Relaxed surfaces of TiSe5 (Cmcm)

Miller indices refer to the conventional cell with roughly a = 3.6 Å, b = 14.3 Å, c = 12.4 Å. A slab's termination, or an adsorbate's site, needn't be the most stable one. Unless it was free, the lattice is the bulk crystal's, which may come from another functional.

A (010) slab (20 Se and 4 Ti atoms), relaxed in r2SCAN+D4:
24
Lattice="3.5685 0 0 0 12.1969 0 0 0 26.3781" pbc="T T F"
Se 0 7.984 7.327
Se 0 10.311 7.327
Se 1.784 3.049 8.786
Ti 1.784 9.148 8.854
Se 0 0.776 9.336
Se 0 5.323 9.336
Se 1.784 6.872 10.234
Se 1.784 11.423 10.234
Ti 0 3.049 10.714
Se 0 9.148 10.777
Se 1.784 1.885 12.238
Se 1.784 4.213 12.238
Se 1.784 7.984 14.14
Se 1.784 10.312 14.14
Se 0 3.049 15.601
Ti 0 9.148 15.664
Se 1.784 0.774 16.144
Se 1.784 5.325 16.144
Se 0 6.874 17.042
Se 0 11.421 17.042
Ti 1.784 3.049 17.524
Se 1.784 9.148 17.592
Se 0 1.886 19.051
Se 0 4.213 19.051

A (041) slab (40 Se and 8 Ti atoms), relaxed in r2SCAN+D4 with the first 26 atoms held:
48
Lattice="3.5685 0 0 1.7843 25.3182 0 0 0 31.4737" pbc="T T F"
Ti 3.569 13.104 12.396
Ti 1.784 19.475 12.546
Se 3.569 15.664 13.114
Se 3.569 21.005 13.703
Se 1.784 2.066 13.881
Se 1.784 9.546 13.876
Se 3.569 7.208 13.959
Se 1.784 13.618 14.249
Se 3.569 11.281 14.332
Se 3.569 18.761 14.327
Se 3.569 25.14 14.505
Se 1.784 5.163 15.094
Ti 3.569 1.352 15.662
Ti 1.784 7.723 15.812
Se 3.569 3.912 16.38
Se 3.569 9.253 16.969
Se 3.569 15.632 17.147
Se 3.569 23.113 17.142
Se 1.784 20.775 17.225
Se 1.784 1.867 17.515
Se 3.569 7.009 17.592
Se 1.784 24.847 17.598
Se 3.569 13.389 17.771
Se 3.569 18.729 18.36
Ti 1.784 14.919 18.928
Ti 3.569 21.29 19.077
Se 3.569 0.354 7.454
Se 1.785 23.4 7.983
Ti 3.569 24.86 9.224
Se 1.784 13.816 10.615
Se 1.784 21.334 10.631
Se 3.569 18.966 10.692
Se 3.57 0.174 10.934
Se 3.569 23.065 11.115
Se 1.784 11.573 11.24
Se 1.784 16.919 11.824
Se 1.784 17.477 19.648
Se 1.784 22.82 20.235
Se 3.568 11.367 20.41
Se 1.783 8.977 20.474
Se 3.568 15.424 20.786
Se 1.784 13.093 20.865
Se 1.784 20.576 20.858
Se 3.567 6.963 21.572
Ti 3.567 9.518 22.339
Se 1.783 5.767 22.784
Se 1.783 10.987 23.559
Se 1.783 8.68 24.032
